Relaxed structures: Si0.625Ge0.375/Si0.90625Sn0.09375 on Si0.5Ge0.5(001)

Each layer is strained to the substrate's lattice, and an alloy is one quasirandom cell.

A superlattice of the two layers (Ge16Si77Sn3), relaxed in r2SCAN:
96
Lattice="7.8362 0 0 0 7.8362 0 0 0 33.0119" pbc="T T T"
Ge 3.923 0.013 0.663
Si 7.831 0.001 0.676
Si 0.019 3.923 0.666
Ge 3.897 3.913 0.653
Si 1.931 0.002 2.04
Si 5.904 0.026 2.044
Si 1.931 3.92 2.054
Ge 5.904 3.894 2.052
Si 5.893 1.933 3.433
Si 1.942 1.953 3.4
Si 1.947 5.887 3.392
Ge 5.887 5.907 3.44
Si 3.912 1.948 4.73
Si 0.005 1.95 4.793
Si 0.041 5.886 4.801
Si 3.877 5.887 4.755
Si 0.03 3.921 6.128
Ge 3.885 3.913 6.117
Ge 3.907 0.004 6.151
Si 0.009 7.832 6.157
Si 1.931 0.023 7.524
Si 1.932 3.894 7.522
Ge 5.903 3.95 7.517
Si 5.903 7.806 7.519
Ge 5.896 1.932 8.901
Si 1.94 1.954 8.871
Ge 1.969 5.882 8.894
Si 5.869 5.904 8.923
Ge 0.042 1.95 10.336
Ge 3.878 1.949 10.269
Si 3.934 5.887 10.276
Ge 7.82 5.886 10.34
Si 0.012 0.002 11.746
Si 0.032 3.916 11.711
Ge 3.886 3.943 11.676
Ge 3.907 7.811 11.713
Si 5.898 0.023 13.077
Si 1.939 3.927 13.1
Ge 5.899 3.889 13.066
Si 1.939 7.824 13.115
Si 1.957 1.96 14.446
Si 5.879 1.936 14.456
Si 1.95 5.872 14.467
Ge 5.887 5.896 14.464
Si 3.922 1.956 15.795
Si 7.832 1.956 15.803
Si 0.021 5.872 15.844
Si 3.899 5.872 15.819
Si 3.925 0.001 17.144
Si 7.83 0.006 17.161
Si 3.922 3.909 17.157
Si 7.834 3.904 17.174
Si 1.967 0.008 18.463
Si 1.967 3.902 18.507
Si 5.871 3.914 18.527
Si 5.87 7.83 18.523
Si 1.975 1.925 19.836
Si 1.962 5.901 19.797
Si 5.864 1.953 19.879
Si 5.874 5.873 19.89
Si 0.025 1.931 21.173
Si 3.895 1.932 21.234
Si 0.052 5.891 21.185
Si 3.865 5.891 21.194
Si 0.14 3.898 22.462
Si 3.774 3.928 22.512
Si 0.029 0.005 22.564
Si 3.894 7.809 22.612
Sn 5.897 3.999 23.888
Si 5.904 7.76 23.888
Si 1.938 0.017 23.994
Si 1.932 3.894 23.984
Si 1.848 5.876 25.294
Si 1.952 1.955 25.417
Si 6.008 6.003 25.395
Sn 5.865 1.851 25.529
Si 0.038 5.908 26.806
Sn 3.901 5.902 26.81
Si 0.139 1.95 26.922
Si 3.765 1.944 26.943
Si 0.026 3.947 28.198
Si 0.055 7.825 28.237
Si 3.892 3.836 28.314
Si 3.868 0.091 28.356
Si 5.905 0.025 29.586
Si 1.931 3.935 29.631
Si 5.904 3.901 29.579
Si 1.93 7.829 29.675
Si 5.885 5.878 30.926
Si 1.921 1.969 30.974
Si 5.915 1.966 30.961
Si 1.948 5.875 30.997
Si 3.916 1.964 32.26
Si 3.93 5.88 32.286
Si 7.822 5.879 32.329
Si 0.002 1.964 32.352
